Relaxed crystal structures

Pd4Ag2P (P4/mmm), relaxed in PBEsol:
{"group": "P4/mmm", "cell": {"a": 3.926, "c": 6.903}, "sites": [["Ag", "1a", 0, 0, 0], ["Pd", "4i", 0, 0.5, 0.3008], ["Ag", "1c", 0.5, 0.5, 0], ["P", "1b", 0, 0, 0.5]]}

Pd4AgCdP (P4/mmm), relaxed in PBEsol:
{"group": "P4/mmm", "cell": {"a": 3.945, "c": 6.93}, "sites": [["Ag", "1a", 0, 0, 0], ["Pd", "4i", 0, 0.5, 0.3009], ["Cd", "1c", 0.5, 0.5, 0], ["P", "1b", 0, 0, 0.5]]}

YPd5P (P4/mmm), relaxed in PBEsol:
{"group": "P4/mmm", "cell": {"a": 3.982, "c": 6.984}, "sites": [["Pd", "1a", 0, 0, 0], ["Pd", "4i", 0, 0.5, 0.3013], ["Y", "1c", 0.5, 0.5, 0], ["P", "1b", 0, 0, 0.5]]}

CaPd5P (P4/mmm), relaxed in r2SCAN:
{"group": "P4/mmm", "cell": {"a": 3.972, "c": 7.144}, "sites": [["Pd", "1a", 0, 0, 0], ["Pd", "4i", 0, 0.5, 0.3054], ["Ca", "1c", 0.5, 0.5, 0], ["P", "1b", 0, 0, 0.5]]}

LiPd5P (P4/mmm), relaxed in r2SCAN:
{"group": "P4/mmm", "cell": {"a": 3.886, "c": 6.813}, "sites": [["Pd", "1a", 0, 0, 0], ["Pd", "4i", 0, 0.5, 0.2934], ["Li", "1c", 0.5, 0.5, 0], ["P", "1b", 0, 0, 0.5]]}

Pd5InP (P4/mmm), relaxed in PBEsol:
{"group": "P4/mmm", "cell": {"a": 3.921, "c": 6.911}, "sites": [["Pd", "1a", 0, 0, 0], ["Pd", "4i", 0, 0.5, 0.2989], ["In", "1c", 0.5, 0.5, 0], ["P", "1b", 0, 0, 0.5]]}

Pd5HgP (P4/mmm), relaxed in PBEsol:
{"group": "P4/mmm", "cell": {"a": 3.923, "c": 6.945}, "sites": [["Pd", "1a", 0, 0, 0], ["Pd", "4i", 0, 0.5, 0.3018], ["Hg", "1c", 0.5, 0.5, 0], ["P", "1b", 0, 0, 0.5]]}
